Relaxed crystal structures

Mg2Zr3TiC2 (P3m1), relaxed in r2SCAN:
{"group": "P3m1", "cell": {"a": 3.276, "c": 15.693}, "sites": [["Mg", "1a", 0, 0, 0], ["Mg", "1b", "1/3", "2/3", 0.4877], ["Zr", "1a", 0, 0, 0.313], ["Zr", "1a", 0, 0, 0.6632], ["Zr", "1b", "1/3", "2/3", 0.824], ["Ti", "1b", "1/3", "2/3", 0.1646], ["C", "1c", "2/3", "1/3", 0.2301], ["C", "1c", "2/3", "1/3", 0.7435]]}

Mg2Zr3TiC2 (R3m), relaxed in r2SCAN:
{"group": "R3m", "cell": {"a": 3.272, "c": 46.652}, "sites": [["Mg", "3a", 0, 0, 0], ["Ti", "3a", 0, 0, 0.3882], ["C", "3a", 0, 0, 0.7437], ["Zr", "3a", 0, 0, 0.105], ["Mg", "3a", 0, 0, 0.4961], ["Zr", "3a", 0, 0, 0.8873], ["C", "3a", 0, 0, 0.2478], ["Zr", "3a", 0, 0, 0.6082]]}

Zr3TiC2 (R3m), relaxed in r2SCAN:
{"group": "R3m", "cell": {"a": 3.283, "c": 31.37}, "sites": [["Ti", "3a", 0, 0, 0.3747], ["C", "3a", 0, 0, 0.7399], ["Zr", "3a", 0, 0, 0.1158], ["Zr", "3a", 0, 0, 0.8745], ["C", "3a", 0, 0, 0.2479], ["Zr", "3a", 0, 0, 0.6224]]}
